Relaxed structures: amorphous Zr76Ni24

A learned potential made each cell by melting and quenching, and DFT then relaxed it at 0 K.

A cell of the glass, with its volume free (24 Ni and 76 Zr atoms), relaxed in r2SCAN:
100
Lattice="12.6036 0 0 0 12.6036 0 0 0 12.6036" pbc="T T T"
Zr 11.83 7.915 0.045
Zr 5.385 7.987 0.176
Ni 11.694 0.963 0.369
Zr 11.179 3.382 0.361
Zr 8.934 9.481 0.391
Ni 0.305 5.501 0.548
Zr 1.228 12.084 0.608
Zr 1.595 2.782 0.94
Ni 6.844 1.299 0.998
Zr 4.838 3.306 1.134
Zr 4.134 0.615 1.223
Ni 4.975 5.964 1.415
Zr 3.589 10.27 1.545
Zr 7.398 4.482 1.67
Zr 10.162 5.846 1.832
Zr 10.779 11.706 1.906
Zr 9.164 1.894 1.961
Zr 2.255 7.338 1.978
Ni 6.307 9.676 2.081
Ni 2.772 4.822 2.172
Zr 0.565 9.802 2.219
Zr 7.777 11.751 2.263
Ni 12.272 7.182 2.46
Zr 7.621 7.442 2.696
Zr 12.21 1.596 3.058
Zr 0.239 4.703 3.128
Ni 10.338 3.718 3.207
Zr 10.541 8.929 3.287
Zr 2.234 12.389 3.548
Zr 6.271 1.87 3.662
Zr 5.077 5.172 3.73
Zr 4.837 8.138 3.802
Zr 3.156 2.622 3.869
Zr 5.18 11.41 3.986
Ni 2.713 6.197 4.284
Zr 9.479 0.572 4.482
Zr 8.06 4.319 4.465
Zr 9.901 6.669 4.806
Zr 2.558 9.678 4.826
Zr 8.092 9.771 4.757
Zr 0.505 7.53 4.864
Zr 12.235 11.2 4.939
Ni 4.818 0.995 5.529
Zr 10.851 3.598 5.666
Zr 0.722 1.447 5.837
Zr 1.694 4.517 5.882
Zr 6.711 6.823 6.045
Zr 5.12 3.794 6.195
Ni 12.079 5.772 6.249
Ni 9.967 10.999 6.226
Zr 7.702 2.185 6.508
Zr 5.341 9.669 6.474
Zr 7.292 11.988 6.466
Zr 3.031 11.965 6.633
Ni 2.96 2.194 6.684
Zr 3.527 7.027 6.654
Zr 11.158 8.814 6.93
Ni 1.091 9.168 6.93
Ni 7.884 4.763 7.097
Zr 10.673 0.925 7.186
Zr 10.045 6.016 7.752
Zr 8.208 8.861 7.774
Zr 0.19 11.408 7.997
Zr 12.494 3.359 8.079
Ni 5.442 5.724 8.133
Zr 5.047 1 8.214
Zr 3.223 4.178 8.544
Zr 0.662 6.75 8.453
Ni 5.58 8.248 8.56
Zr 2.826 9.645 8.704
Zr 9.912 11.152 8.823
Zr 1.946 1.183 8.91
Zr 9.627 3.29 9.012
Zr 6.42 3.513 8.99
Zr 7.966 0.749 9.207
Zr 6.203 10.741 9.31
Zr 7.609 6.362 9.445
Ni 0.193 9.21 9.615
Zr 3.783 6.94 9.819
Zr 10.183 8.305 10.019
Zr 11.588 1.163 10.297
Ni 1.148 11.499 10.371
Zr 0.819 3.97 10.637
Ni 8.449 10.437 10.659
Zr 10.901 5.519 10.762
Ni 7.013 8.503 10.753
Ni 4.557 9.366 10.797
Ni 0.911 6.854 10.976
Zr 3.553 11.892 10.985
Zr 3.519 2.669 11.109
Zr 6.01 1.348 11.265
Zr 5.705 5.08 11.399
Ni 1.327 1.183 11.456
Zr 11.578 10.774 11.476
Zr 8.283 3.344 11.699
Zr 2.015 9.122 11.738
Zr 9.045 0.025 12.034
Zr 2.82 5.523 12.243
Zr 8.349 6.62 12.27
Zr 6.199 11.036 12.395

A cell of the glass, with its volume free (24 Ni and 76 Zr atoms), relaxed in r2SCAN:
100
Lattice="12.6098 0 0 0 12.6098 0 0 0 12.6098" pbc="T T T"
Zr 8.596 10.79 0.222
Zr 9.363 1.79 0.314
Zr 12.235 1.171 0.405
Zr 11.664 9.638 0.387
Zr 4.236 9.89 0.404
Zr 4.56 0.565 0.525
Zr 4.56 6.262 0.58
Ni 12.159 7.124 0.582
Zr 6.524 3.395 0.791
Ni 6.285 11.27 0.839
Zr 1.287 5.17 0.902
Ni 9.029 4.448 0.987
Ni 3.742 3.797 1.058
Ni 9.034 8.409 1.193
Ni 10.276 11.934 1.604
Zr 7.531 6.271 1.894
Ni 2.506 0.248 2.103
Zr 7.143 0.822 2.121
Ni 11.235 3.47 2.178
Zr 6.601 9.085 2.201
Zr 10.718 6.042 2.415
Zr 1.163 2.417 2.678
Ni 5.516 4.731 2.745
Zr 2.41 10.436 2.842
Zr 12.419 11.777 2.824
Zr 0.904 7.696 2.982
Zr 10.71 9.171 3.149
Zr 10.145 1.393 3.198
Zr 4.436 2.143 3.208
Zr 3.112 4.989 3.407
Zr 4.05 7.886 3.429
Ni 0.508 5.108 3.466
Zr 8.391 11.065 3.493
Zr 5.139 11.615 3.54
Zr 8.362 3.765 3.669
Ni 8.57 8.019 3.732
Ni 6.14 6.69 4.026
Ni 12.263 1.312 4.687
Zr 11.532 3.885 4.858
Zr 1.971 0.052 4.952
Zr 7.178 1.028 5.168
Zr 11.308 6.912 5.265
Zr 6.37 9.254 5.324
Zr 0.143 9.993 5.293
Zr 5.555 4.19 5.36
Zr 10.354 12.083 5.478
Zr 1.999 3.121 5.557
Zr 8.135 6.382 5.634
Ni 9.898 2.159 5.662
Zr 1.874 6.489 5.692
Ni 4.301 1.8 5.78
Zr 3.178 9.426 5.944
Zr 9.62 9.193 6.091
Ni 7.891 3.34 6.332
Zr 4.9 6.966 6.552
Zr 4.703 12.097 6.694
Zr 12.092 1.622 7.278
Zr 7.818 11.173 7.274
Zr 0.014 8.384 7.557
Zr 10.066 4.025 7.666
Zr 0.343 5.332 7.665
Zr 2.471 1.278 7.772
Zr 3.504 4.492 7.95
Zr 8.859 1.151 8.016
Zr 6.946 4.972 7.968
Zr 5.71 2.225 8.08
Zr 1.867 10.915 8.101
Zr 7.316 8.276 8.243
Zr 11.144 11.286 8.169
Zr 10.106 7.003 8.287
Zr 4.701 9.611 8.652
Zr 2.48 7.68 8.82
Ni 6.361 12.54 8.761
Ni 8.607 11.785 9.737
Ni 3.033 2.625 9.772
Zr 0.537 3.43 9.777
Ni 8.179 6.5 9.936
Ni 10.655 4.958 9.968
Zr 5.363 6.277 9.967
Zr 3.926 0.055 10.071
Zr 0.805 0.394 10.124
Zr 10.672 1.944 10.192
Zr 9.54 9.367 10.203
Zr 0.161 9.671 10.295
Zr 8.281 3.812 10.608
Zr 12.469 6.658 10.552
Ni 2.874 10.243 10.564
Zr 6.314 10.783 10.684
Zr 2.672 5.409 10.858
Zr 5.012 3.383 10.977
Ni 4.244 8.227 10.987
Zr 7.17 0.923 11.223
Zr 10.72 11.894 11.154
Zr 6.897 8.155 11.825
Ni 7.067 5.546 12.029
Zr 9.652 6.689 12.029
Zr 2.245 2.339 12.284
Zr 11.316 4.104 12.32
Zr 1.97 8.125 12.437
Zr 1.662 11.511 12.539

A cell of the glass, with its volume free (24 Ni and 76 Zr atoms), relaxed in r2SCAN:
100
Lattice="12.5971 0 0 0 12.5971 0 0 0 12.5971" pbc="T T T"
Zr 6.474 0.441 0.231
Ni 1.131 12.192 0.331
Zr 4.007 10.991 0.37
Ni 8.444 1.946 0.531
Zr 4.583 3.74 0.537
Zr 7.407 4.898 0.533
Ni 5.955 9.464 0.623
Zr 10.248 5.922 0.703
Zr 1.663 8.886 0.684
Zr 8.526 10.014 0.725
Ni 8.097 7.382 0.847
Ni 0.185 6.642 0.936
Zr 4.939 6.872 0.985
Zr 11.486 0.823 1.071
Zr 12.559 4.005 1.345
Ni 2.331 3.314 1.505
Zr 11.225 8.611 1.787
Ni 4.707 1.123 2.059
Ni 10.584 10.979 2.364
Zr 9.896 3.304 2.482
Zr 0.769 10.934 2.527
Zr 8.886 0.231 2.595
Zr 6.813 2.579 2.626
Zr 2.252 5.888 2.551
Zr 1.25 1.339 2.689
Ni 5.562 4.883 2.696
Zr 6.312 11.321 2.729
Zr 3.735 9.01 2.829
Zr 6.744 8.258 2.95
Ni 9.332 7.748 3.159
Ni 0.943 8.136 3.19
Zr 3.54 12.026 3.53
Zr 8.021 5.478 3.593
Zr 11.675 6.07 3.567
Zr 3.838 3.018 3.744
Ni 11.586 2.147 3.922
Zr 4.549 6.423 4.463
Zr 11.359 12.306 4.546
Zr 0.787 3.847 4.616
Zr 8.825 10.055 4.553
Zr 11.87 9.093 4.968
Zr 5.791 0.769 5.097
Ni 10.394 4.269 5.05
Zr 2.102 10.004 5.225
Ni 8.031 12.297 5.209
Zr 8.981 2.111 5.272
Zr 5.464 10.003 5.281
Zr 6.242 3.736 5.483
Zr 1.91 1.01 5.628
Zr 9.787 7.161 5.591
Ni 3.142 4.446 5.664
Zr 1.569 6.812 5.799
Zr 6.925 7.434 5.875
Ni 3.793 8.222 6.353
Zr 11.839 1.849 6.742
Ni 10.31 9.916 6.861
Zr 8.281 4.93 7.028
Zr 11.672 5.126 7.02
Zr 4.186 2.358 7.223
Zr 3.9 11.709 7.244
Zr 0.089 11.406 7.283
Zr 9.779 12.381 7.442
Zr 4.57 5.691 7.556
Zr 7.016 11.26 7.603
Zr 1.544 3.728 7.703
Zr 7.122 1.773 7.767
Zr 11.769 8.086 8.209
Zr 8.518 8.366 8.166
Zr 2.088 9.198 8.151
Zr 5.244 8.743 8.433
Ni 9.978 6.168 8.513
Ni 6.2 4.001 8.612
Zr 9.849 2.924 8.747
Ni 6.778 6.489 8.708
Zr 1.963 0.912 8.787
Zr 2.008 6.41 9.134
Ni 12.301 2.983 9.309
Ni 12.069 10.278 9.53
Ni 4.02 10.762 9.671
Zr 9.513 10.515 9.95
Zr 4.983 0.592 10.007
Zr 3.52 3.434 10.025
Zr 11.556 0.429 10.054
Zr 8.451 0.616 10.323
Zr 8.574 5.276 10.342
Zr 11.857 5.28 10.406
Zr 1.711 11.084 10.717
Zr 5.119 5.682 10.805
Zr 6.437 10.679 10.768
Zr 6.715 2.934 10.938
Zr 9.996 7.942 11.051
Zr 0.401 7.998 11.061
Zr 3.697 8.461 11.123
Zr 6.967 7.887 11.156
Zr 0.829 2.392 11.484
Zr 10.251 2.971 11.788
Zr 2.151 5.544 12.043
Zr 11.586 10.585 12.245
Ni 9.505 12.279 12.419
Zr 3.174 1.17 12.565

A cell of the glass, with its volume free (24 Ni and 76 Zr atoms), relaxed in r2SCAN:
100
Lattice="12.5999 0 0 0 12.5999 0 0 0 12.5999" pbc="T T T"
Zr 5.383 7.483 0.001
Zr 12.301 7.554 0
Ni 10.673 1.976 0.068
Zr 3.096 0.307 0.191
Zr 5.547 3.715 0.261
Zr 1.477 10.059 0.415
Zr 7.838 1.39 0.617
Zr 9.088 4.551 0.609
Zr 2.225 5.883 0.575
Zr 9.026 7.673 0.553
Zr 4.723 10.377 0.608
Zr 0.036 0.429 0.739
Zr 10.986 10.16 1.146
Ni 6.87 5.673 1.429
Zr 7.992 10.708 1.637
Ni 10.129 0.078 1.767
Zr 0.647 3.352 2.136
Zr 3.609 2.613 2.258
Zr 3.261 8.23 2.335
Zr 10.242 2.706 2.425
Zr 11.341 5.952 2.384
Zr 5.551 0.041 2.559
Zr 6.705 7.873 2.699
Ni 1.743 1.052 2.843
Zr 4.529 5.47 2.829
Zr 2.513 11.17 2.782
Zr 6.828 3.13 2.864
Ni 12.49 11.536 2.855
Ni 5.293 9.981 2.988
Zr 0.239 8.837 3.062
Ni 8.034 0.515 3.387
Zr 8.766 5.463 3.499
Zr 9.421 8.538 3.59
Zr 1.467 6.057 3.89
Zr 10.119 11.537 4.075
Zr 12.208 1.164 4.35
Ni 4.74 7.613 4.421
Ni 4.749 2.987 4.54
Zr 7.33 10.534 4.669
Zr 3.28 0.853 5.005
Zr 9.114 2.348 4.974
Zr 2.084 3.467 4.983
Zr 11.666 4.103 5.085
Ni 11.804 9.941 5.231
Zr 4.352 10.409 5.265
Zr 6.649 4.657 5.364
Zr 11.557 7.365 5.352
Zr 6.301 0.875 5.556
Zr 2.018 8.383 5.609
Zr 1.328 11.38 5.569
Zr 7.012 7.752 5.981
Zr 3.933 5.849 6.071
Ni 11.508 12.24 6.498
Zr 9.274 5.534 6.712
Ni 4.61 8.289 6.843
Zr 9.498 9.58 6.805
Zr 8.844 12.505 6.788
Zr 1.05 5.676 6.944
Ni 10.667 2.052 7.023
Zr 0.848 1.804 7.179
Zr 4.522 2.914 7.207
Ni 3.796 12.326 7.195
Zr 6.429 10.68 7.734
Zr 7.955 2.683 7.765
Zr 12.354 10.024 7.853
Ni 5.848 0.739 8.104
Zr 6.251 5.51 8.103
Zr 3.027 9.988 8.09
Ni 1.119 12.21 8.137
Ni 1.118 7.96 8.251
Ni 3.221 6.835 8.394
Zr 11.198 7.232 8.35
Zr 11.508 3.953 8.557
Zr 2.231 3.816 8.944
Zr 10.926 0.092 8.993
Zr 8.225 7.824 9.032
Ni 8.749 4.829 9.121
Ni 8.967 10.83 9.131
Zr 5.355 8.154 9.326
Zr 3.378 1.082 9.399
Zr 7.504 0.229 9.893
Zr 5.962 2.909 10.117
Zr 0.954 6.095 10.174
Zr 4.722 11.189 10.339
Zr 0.286 1.768 10.393
Ni 0.418 8.933 10.373
Zr 1.613 11.417 10.411
Zr 9.424 2.646 10.564
Zr 4.212 5.519 10.553
Zr 10.426 9.221 10.595
Zr 10.299 5.925 10.807
Zr 2.878 8.371 10.968
Zr 7.243 5.741 11.098
Zr 7.417 9.838 11.187
Ni 11.98 11.059 11.399
Zr 9.763 12.212 11.81
Ni 5.21 1.225 11.875
Zr 2.634 3.101 11.861
Zr 12.157 4.089 12.116
Ni 6.588 11.953 12.357

A cell of the glass, with its volume free (24 Ni and 76 Zr atoms), relaxed in r2SCAN:
100
Lattice="12.5962 0 0 0 12.5962 0 0 0 12.5962" pbc="T T T"
Zr 5.761 0.584 0.114
Ni 5.33 9.95 0.084
Zr 4.388 3.888 0.276
Zr 0.009 7.627 0.392
Zr 7.663 4.943 0.541
Zr 7.34 8.047 0.467
Zr 11.868 4.582 0.74
Zr 0.375 10.922 0.846
Zr 4.2 7.659 0.869
Zr 11.908 1.574 1.071
Zr 9.763 9.944 1.157
Zr 8.827 0.488 1.34
Ni 1.747 2.933 1.275
Zr 3.579 11.081 1.356
Ni 3.878 1.602 1.474
Zr 9.855 6.834 1.633
Zr 2.054 5.422 1.889
Ni 11.141 11.942 2.136
Zr 6.544 2.752 2.174
Zr 6.718 10.941 2.156
Zr 1.739 0.501 2.618
Zr 5.315 5.62 2.725
Ni 11.66 9.055 2.675
Zr 9.661 3.467 2.792
Zr 1.847 8.546 2.783
Ni 5.037 9.1 2.783
Ni 7.87 5.589 2.976
Zr 12.176 6.49 3.38
Zr 7.575 8.107 3.532
Zr 3.587 3.189 3.584
Zr 4.883 0.378 3.656
Zr 0.242 3.319 3.679
Zr 9.14 10.959 3.96
Zr 0.114 10.961 4.131
Zr 10.998 0.899 4.255
Zr 7.885 1.056 4.303
Zr 3.233 10.644 4.41
Zr 4.201 7.506 4.771
Zr 6.915 3.991 4.916
Zr 9.508 5.939 4.98
Zr 1.634 5.622 5.136
Zr 10.833 8.82 5.196
Ni 6.77 6.512 5.345
Zr 6.313 9.982 5.325
Zr 1.942 0.882 5.382
Zr 1.329 8.596 5.879
Ni 12.044 4.187 5.955
Zr 9.705 3.088 6.063
Ni 6.328 12.336 6.107
Ni 1.994 3.217 6.164
Ni 11.311 11.635 6.231
Zr 4.333 4.762 6.302
Zr 4.857 1.977 6.428
Ni 3.964 9.253 6.576
Ni 7.623 1.698 6.847
Zr 8.888 11.886 6.831
Zr 8.521 8.284 7.004
Zr 12.076 1.613 7.106
Zr 11.59 6.438 7.096
Zr 0.976 11.189 7.213
Zr 4.085 11.8 7.228
Ni 8.523 5.696 7.323
Zr 5.797 7.168 7.624
Zr 2.699 6.584 7.77
Zr 6.927 3.823 7.992
Ni 3.393 3.424 8.315
Zr 0.893 4.169 8.285
Zr 6.383 10.18 8.372
Zr 2.088 1.221 8.54
Zr 10.741 9.853 8.474
Ni 11.426 12.374 8.776
Zr 10.131 4.242 8.902
Zr 3.065 9.286 8.87
Zr 6.531 0.404 9.007
Zr 9.358 1.463 9.033
Ni 10.013 7.063 9.027
Zr 0.442 8.307 9.252
Ni 8.879 11.362 9.368
Ni 7.943 8.679 9.628
Zr 4.761 4.967 9.835
Zr 7.764 6.146 10.102
Zr 0.894 11.416 10.114
Zr 4.328 1.93 10.35
Zr 12.223 2.058 10.436
Zr 12.005 5.73 10.445
Zr 4.267 11.406 10.537
Zr 5.34 8.202 10.609
Zr 6.973 3.007 11.019
Zr 2.529 6.551 11.052
Ni 8.236 0.592 11.222
Zr 1.841 3.769 11.217
Zr 9.927 8.43 11.189
Ni 12.032 9.738 11.368
Zr 7.488 10.728 11.445
Zr 10.579 11.982 11.371
Ni 9.799 5.872 11.838
Zr 2.328 9.313 11.763
Zr 9.721 2.915 11.957
Ni 5.664 6.05 12.025
Zr 2.194 0.771 12.206

A cell of the glass, with its volume free (24 Ni and 76 Zr atoms), relaxed in r2SCAN:
100
Lattice="12.6043 0 0 0 12.6043 0 0 0 12.6043" pbc="T T T"
Zr 3.543 8.987 0.163
Zr 11.255 12.542 0.159
Zr 2.503 12.21 0.374
Ni 1.177 5.013 0.549
Zr 6.768 8.504 0.635
Ni 4.45 1.201 0.742
Zr 3.915 5.816 0.719
Zr 0.258 9.689 0.695
Zr 8.905 2.984 0.879
Zr 9.187 6.086 1.007
Ni 11.761 7.263 1.021
Ni 8.946 0.447 1.303
Zr 11.683 4.481 1.83
Zr 9.859 9.067 1.806
Zr 5.185 11.356 1.844
Ni 4.176 3.248 2.006
Zr 0.581 1.666 2.111
Zr 6.418 4.638 2.107
Zr 1.559 7.204 2.123
Ni 10.75 1.912 2.38
Ni 4.849 8.583 2.391
Ni 0.739 11.737 2.432
Zr 7.862 11.139 2.522
Zr 6.523 1.677 2.604
Zr 2.676 10.111 2.842
Zr 2.001 4.25 3.076
Zr 3.351 0.792 3.208
Zr 10.994 11.728 3.18
Zr 7.794 7.302 3.417
Zr 4.337 6.44 3.611
Zr 10.992 6.82 3.599
Zr 8.966 4.225 3.809
Zr 8.988 1.106 4.15
Zr 0.095 9.258 4.167
Zr 4.594 3.288 4.566
Zr 11.812 3.618 4.572
Zr 6.141 9.39 4.583
Ni 11.898 0.983 4.679
Ni 1.587 1.95 4.715
Ni 2.991 8.357 4.702
Zr 9.307 9.631 4.771
Zr 6.024 12.419 4.789
Zr 1.113 6.468 5.168
Zr 1.263 11.955 5.193
Zr 6.627 5.329 5.413
Ni 9.395 6.359 5.541
Zr 3.792 10.719 5.609
Ni 3.447 5.443 5.668
Zr 1.523 3.805 6.442
Zr 6.995 2.093 6.534
Zr 11.329 11.159 6.5
Zr 3.519 1.288 6.593
Ni 11.509 5.223 6.601
Zr 4.691 7.573 6.635
Zr 11.362 7.885 6.62
Zr 10.373 1.818 6.664
Zr 8.446 11.965 6.691
Zr 7.913 7.906 6.82
Zr 1.627 9.027 7.05
Zr 8.954 4.445 7.224
Zr 4.754 4.086 7.42
Zr 0.541 1.093 7.543
Zr 5.996 10.289 7.675
Ni 5.431 0.146 7.78
Ni 3.143 6.128 8.053
Zr 2.849 11.585 8.38
Zr 0.751 6.142 8.576
Ni 8.783 2.079 8.683
Ni 0.12 11.341 8.67
Zr 11.717 3.547 8.836
Zr 6.656 5.978 8.801
Zr 9.517 9.979 8.768
Zr 9.943 6.754 8.923
Zr 2.254 3.14 9.091
Zr 3.751 8.449 9.442
Zr 12.313 8.793 9.447
Zr 10.596 0.305 9.518
Zr 7.291 12.582 9.488
Zr 6.449 3.046 9.731
Zr 7.09 8.641 10.186
Zr 4.158 1.096 10.317
Zr 4.05 5.128 10.319
Zr 9.202 3.966 10.447
Zr 0.927 0.801 10.628
Zr 1.853 10.379 10.74
Ni 1.01 4.448 10.787
Ni 11.634 10.871 10.909
Ni 8.66 6.77 11.097
Zr 5.278 10.863 11.247
Ni 9.083 1.363 11.311
Ni 5.019 7.393 11.334
Zr 11.56 5.884 11.418
Zr 1.676 7.131 11.469
Zr 10.229 8.721 11.539
Zr 6.79 5.413 11.816
Zr 11.774 2.819 11.9
Zr 8.426 11.103 11.921
Zr 6.66 1.081 12.261
Zr 2.585 2.942 12.412
Ni 5.201 3.389 12.358
